Relaxed structures: In0.875Ga0.125As/Al0.5625Ga0.4375As0.5Sb0.5 on In0.375Al0.625As(001)

Each layer is strained to the substrate's lattice, and an alloy is one quasirandom cell.

A superlattice of the two layers (Al14As36Ga13In21Sb12), relaxed in r2SCAN:
96
Lattice="8.235 0 0 0 8.235 0 0 0 36.6543" pbc="T T T"
Ga 4.111 4.18 0.688
In 4.083 8.167 0.731
In 8.228 4.116 0.764
In 0.027 8.232 0.801
As 2.168 4.121 2.22
As 6.053 4.136 2.206
As 6.154 8.228 2.304
As 2.075 0.002 2.375
In 6.134 2.086 3.845
In 2.093 2.101 3.909
In 2.072 6.138 3.887
In 6.156 6.157 3.864
As 8.203 2.073 5.45
As 8.223 6.161 5.446
As 4.144 2.065 5.514
As 4.123 6.171 5.474
In 4.145 4.139 7.079
In 8.201 4.127 7.059
In 4.139 8.215 7.074
In 8.202 8.223 7.057
As 2.06 0.005 8.624
As 2.052 4.114 8.602
As 6.176 4.212 8.705
As 6.162 8.136 8.726
In 2.083 2.075 10.202
In 6.156 2.072 10.197
In 2.078 6.162 10.195
Ga 6.157 6.155 10.197
As 8.134 6.171 11.636
As -0.001 2.058 11.738
As 4.215 6.082 11.733
As 4.124 2.156 11.828
Ga 4.143 4.138 13.273
In 8.219 4.143 13.274
In 4.154 8.215 13.268
In 8.2 8.204 13.263
As 2.158 4.142 14.737
As 6.085 4.119 14.784
As 2.056 8.218 14.795
As 6.181 0.004 14.89
In 2.068 2.064 16.347
In 6.174 2.091 16.436
In 6.158 6.149 16.423
In 2.086 6.175 16.379
As 0.036 2.064 18.013
As 4.09 2.051 18
As 0.023 6.177 17.986
As 4.104 6.183 18.021
Al 0.1 4.137 19.343
Ga 4.113 0.006 19.388
Ga 4.053 4.111 19.351
Al 0.013 8.22 19.377
As 2.076 4.144 20.8
As 2.067 8.219 20.78
As 6.172 8.217 20.776
Sb 6.179 4.128 20.857
Al 2.07 2.06 22.121
Al 2.138 6.188 22.212
Ga 6.172 1.929 22.266
Al 6.073 6.312 22.333
Sb 0.045 2.006 23.787
Sb 4.081 2.028 23.798
Sb 0.027 6.222 23.791
As 4.067 6.23 23.751
Ga 4.118 4.24 25.21
Al 8.23 4.111 25.325
Al 4.005 8.116 25.331
Al 0.132 8.23 25.465
Sb 2.099 4.143 26.868
Sb 6.133 4.154 26.882
As 2.112 8.183 26.888
Sb 6.146 8.202 26.876
Ga 2.163 1.948 28.308
Ga 6.057 2.053 28.42
Al 2.068 6.279 28.429
Ga 6.176 6.186 28.52
As 4.072 2.019 29.843
As 4.091 6.209 29.845
Sb 0.03 2.026 29.851
As 0.039 6.234 29.86
Ga 4.023 4.117 31.165
Al 0.13 4.243 31.27
Ga 4.113 8.226 31.281
Al 0 8.131 31.425
Sb 6.144 4.147 32.684
As 2.111 4.165 32.707
As 2.115 8.192 32.747
As 6.114 8.185 32.75
Al 2.089 2.074 34.031
Ga 6.147 1.977 34.137
Al 2.2 6.164 34.187
Al 6.007 6.247 34.276
Sb 0.026 2.038 35.621
Sb 0.009 6.191 35.628
Sb 4.091 2.124 35.721
As 4.079 6.102 35.782
